Relaxed point defects in InGaSb2 (P-4m2)

Each is one defect in a periodic cell, named by the atoms that it adds and removes. Nearby atoms may have rearranged, and its site needn't be the most stable one. Unless it was free, the lattice is the bulk crystal's, which may come from another functional.

One interstitial N atom (Ga12In12NSb24, charge +1), loosely relaxed in HSE06:
49
Lattice="-4.4547 -8.9094 -6.3464 4.4547 -8.9094 6.3464 -8.9094 4.4547 6.3464" pbc="T T T"
In -4.534 -8.76 -6.18
Ga -7.213 -7.178 -3.192
Sb -6.376 -4.373 -1.916
Sb -2.185 -13.334 -1.702
Sb -2.172 -8.884 -1.706
Sb -2.113 -4.412 -1.707
Sb -6.723 -9.165 -1.618
In -8.792 -4.572 -0.204
In -4.41 -13.364 -0.012
In -4.408 -8.904 -0.039
In -4.323 -4.47 -0.004
Sb -4.487 -11.136 1.646
Sb 0.021 -11.014 1.645
Sb -8.88 -6.691 1.63
Sb -8.837 -2.311 1.552
Sb -4.432 -6.694 1.652
Sb 0.022 -6.621 1.694
Sb -4.448 -2.244 1.665
Sb 0.019 -2.165 1.727
Sb 0.101 -15.269 1.829
N -1.511 -14.726 3.006
Ga -2.227 -11.042 3.042
Ga -6.659 -6.665 3.119
Ga -2.212 -6.701 3.143
Ga -2.234 -2.369 3.142
Ga -6.678 -2.235 3.124
Ga -6.698 -11.132 3.163
Ga 2.193 -11.083 3.191
Ga 2.225 -6.663 3.2
Ga -11.093 -6.646 3.16
Ga -10.983 -2.202 3.199
Sb -6.645 -8.883 4.587
Sb -2.255 -8.912 4.605
Sb -6.651 -4.442 4.597
Sb -6.691 -0.011 4.622
Sb -6.75 -13.314 4.713
Sb 2.234 -8.862 4.699
Sb -2.205 -4.529 4.656
In -0.054 -8.967 6.293
In -4.458 -8.919 6.326
In -8.842 -8.757 6.283
In -4.45 -4.464 6.319
In -8.845 -4.35 6.313
In -4.52 -0.067 6.385
In -8.85 0.073 6.381
Sb -4.56 -6.684 8.005
Sb -0.33 -6.725 7.961
Sb -4.48 -2.276 8.057
Ga -2.441 -6.66 9.577

One interstitial N atom (Ga12In12NSb24, atomic moments summing to 0.5 μB), loosely relaxed in HSE06:
49
Lattice="-4.4547 -8.9094 -6.3464 4.4547 -8.9094 6.3464 -8.9094 4.4547 6.3464" pbc="T T T"
N -4.477 -6.689 -3.562
Ga -2.67 -6.667 -2.976
Ga -6.191 -6.666 -2.729
Sb -2.308 -13.304 -1.881
Sb -2.249 -8.944 -1.663
Sb -2.263 -4.393 -1.658
Sb -6.646 -8.97 -1.539
Sb -6.658 -4.362 -1.534
In -4.356 -13.42 0.033
In -0.018 -4.428 -0.004
In -4.396 -8.969 0.109
In -8.963 -4.383 0.06
In -4.411 -4.352 0.118
Sb -0.544 -15.609 0.852
Sb 0 -11.193 1.636
Sb -0.08 -2.175 1.65
Sb -4.391 -11.199 1.744
Sb -8.935 -6.659 1.666
Sb -4.414 -6.662 1.692
Sb -0.02 -6.687 1.653
Sb -9.213 -2.203 1.777
Sb -4.524 -2.158 1.793
Ga -6.673 -11.149 3.127
Ga -6.67 -6.657 3.118
Ga -11.202 -6.607 3.075
Ga -2.164 -11.141 3.217
Ga -2.208 -6.688 3.206
Ga -6.861 -2.209 3.175
Ga -2.257 -2.208 3.228
Sb -6.59 -13.407 4.533
Sb 2.155 -8.996 4.464
Sb -6.603 -8.895 4.553
Sb -6.691 -4.451 4.624
Sb -6.704 0.023 4.628
Sb -2.171 -8.914 4.695
Sb -2.159 -4.46 4.681
In -8.941 -8.698 6.029
In -8.903 -4.48 6.335
In -4.436 -4.475 6.3
In -4.44 -8.966 6.351
In 0.095 -8.891 6.376
In -4.505 0.004 6.356
Sb -4.352 -6.706 7.985
Sb -4.449 -2.248 7.994
Sb 0.427 -6.704 8.097
Ga -6.644 -6.759 9.386
Ga -2.02 -6.72 9.4
Ga -6.69 -2.242 9.438
In -4.467 -4.7 12.36

One interstitial N atom (Ga12In12NSb24, charge -1), loosely relaxed in HSE06:
49
Lattice="-4.4547 -8.9094 -6.3464 4.4547 -8.9094 6.3464 -8.9094 4.4547 6.3464" pbc="T T T"
N -4.526 -6.763 -3.548
Ga -2.299 -11.083 -3.261
Ga -2.733 -6.661 -2.99
Ga -6.235 -6.674 -2.732
Sb -2.229 -13.304 -1.838
Sb -2.249 -8.94 -1.676
Sb -2.265 -4.386 -1.674
Sb -6.663 -8.977 -1.519
Sb -6.649 -4.356 -1.53
In -4.312 -13.446 0.039
In -8.961 -4.375 0.043
In -0.031 -4.41 0.006
In -4.391 -8.968 0.101
In -4.397 -4.334 0.11
Sb -0.724 -15.603 0.865
Sb -0.015 -11.21 1.605
Sb -0.077 -2.139 1.637
Sb -4.389 -11.203 1.729
Sb -8.939 -6.655 1.658
Sb -0.017 -6.68 1.661
Sb -4.399 -6.65 1.676
Sb -9.23 -2.199 1.769
Sb -4.524 -2.151 1.799
Ga -6.663 -11.161 3.123
Ga -6.66 -6.638 3.09
Ga -2.165 -11.147 3.205
Ga -2.203 -6.689 3.213
Ga -6.877 -2.197 3.175
Ga -2.248 -2.204 3.232
Sb -6.567 -13.437 4.5
Sb 2.221 -8.995 4.497
Sb -6.546 -8.875 4.506
Sb -6.691 -4.445 4.62
Sb -6.736 0.037 4.626
Sb -2.131 -8.921 4.696
Sb -2.138 -4.461 4.691
In -8.813 -8.81 6.07
In -4.415 -8.967 6.334
In -8.91 -4.477 6.334
In -4.43 -4.479 6.302
In 0.149 -8.879 6.383
In -4.533 -0.01 6.358
Sb -4.407 -6.714 7.986
Sb -4.462 -2.254 8.008
Sb 0.359 -6.714 8.144
Ga -2.056 -6.734 9.334
Ga -6.692 -6.733 9.389
Ga -6.698 -2.241 9.476
In -4.373 -4.578 12.4

One interstitial N atom (Ga12In12NSb24, charge -3), loosely relaxed in HSE06:
49
Lattice="-4.4547 -8.9094 -6.3464 4.4547 -8.9094 6.3464 -8.9094 4.4547 6.3464" pbc="T T T"
Ga -6.765 -6.573 -3.084
Sb -2.23 -13.21 -1.876
Sb -2.301 -4.653 -1.858
Sb -6.664 -8.898 -1.702
Sb -2.232 -8.924 -1.551
Sb -6.858 -4.41 -1.53
In -0.126 -13.354 -0.062
In -0.159 -4.535 -0.092
In -4.438 -4.416 -0.073
In -4.32 -13.392 -0.043
In -8.883 -8.908 -0.002
In -4.473 -8.883 0.072
In 0.006 -8.937 0.094
In -13.035 -4.484 0.239
In -9.271 -4.405 0.256
N -11.156 -4.446 1.48
Sb -0.186 -15.498 1.694
Sb -4.429 -11.152 1.677
Sb 0.025 -11.186 1.723
Sb -8.731 -6.75 1.718
Sb 0.066 -6.679 1.712
Sb -4.418 -6.624 1.72
Sb -0.116 -2.398 1.674
Sb -4.445 -2.233 1.712
Sb -8.787 -2.084 1.749
Ga -11.141 -6.026 2.639
Ga -11.178 -2.885 2.659
Ga -6.683 -11.137 3.088
Ga -2.209 -11.189 3.215
Ga -2.169 -6.676 3.17
Ga -2.241 -2.265 3.212
Ga -6.624 -2.172 3.246
Ga 2.195 -11.186 3.326
Ga -6.591 -6.732 3.259
Ga 2.233 -6.686 3.334
Sb -6.686 -13.363 4.481
Sb -2.151 -8.91 4.647
Sb -6.672 -8.976 4.701
Sb 2.422 -8.941 4.734
Sb -6.692 -4.451 4.69
Sb -2.209 -4.475 4.714
Sb -6.699 0.064 4.698
In -4.39 -8.874 6.329
In 0.129 -8.926 6.326
In -4.461 -4.45 6.39
Sb -4.542 -6.685 8.048
Sb -0.016 -6.7 8.023
Sb -4.507 -2.208 8.044
Ga -2.268 -6.69 9.433

One interstitial N atom (Ga12In12NSb24, charge -2, atomic moments summing to 0.6 μB), loosely relaxed in HSE06:
49
Lattice="-4.4547 -8.9094 -6.3464 4.4547 -8.9094 6.3464 -8.9094 4.4547 6.3464" pbc="T T T"
Ga -6.78 -6.624 -3.088
Sb -2.209 -13.193 -1.86
Sb -2.309 -4.646 -1.835
Sb -6.684 -8.906 -1.679
Sb -2.223 -8.914 -1.553
Sb -6.842 -4.429 -1.569
In -4.315 -13.384 -0.05
In -0.105 -13.363 -0.054
In -0.166 -4.53 -0.068
In -4.451 -4.419 -0.041
In -4.472 -8.873 0.062
In 0.012 -8.942 0.107
In -13.078 -4.484 0.187
In -9.239 -4.402 0.212
N -11.159 -4.43 1.438
Sb -0.169 -15.517 1.715
Sb 0.036 -11.191 1.742
Sb -4.422 -11.145 1.663
Sb -8.751 -6.729 1.716
Sb 0.068 -6.683 1.731
Sb -4.427 -6.632 1.73
Sb -0.123 -2.365 1.68
Sb -4.451 -2.232 1.726
Sb -8.786 -2.095 1.741
Ga -11.149 -6.014 2.639
Ga -11.161 -2.875 2.667
Ga -6.668 -11.131 3.078
Ga -2.219 -11.177 3.206
Ga -2.172 -6.678 3.178
Ga -2.251 -2.26 3.23
Ga 2.218 -11.191 3.335
Ga -6.6 -6.722 3.269
Ga 2.252 -6.659 3.328
Ga -6.626 -2.194 3.259
Sb -6.688 -13.374 4.457
Sb -6.672 -8.977 4.692
Sb -2.151 -8.914 4.652
Sb 2.404 -8.925 4.72
Sb -6.688 -4.457 4.705
Sb -2.204 -4.477 4.713
Sb -6.724 0.049 4.695
In -4.395 -8.871 6.32
In 0.123 -8.934 6.337
In -4.463 0.006 6.349
In -4.45 -4.449 6.394
Sb -4.53 -6.688 8.047
Sb -0.009 -6.698 8.009
Sb -4.499 -2.207 8.047
Ga -2.253 -6.715 9.423
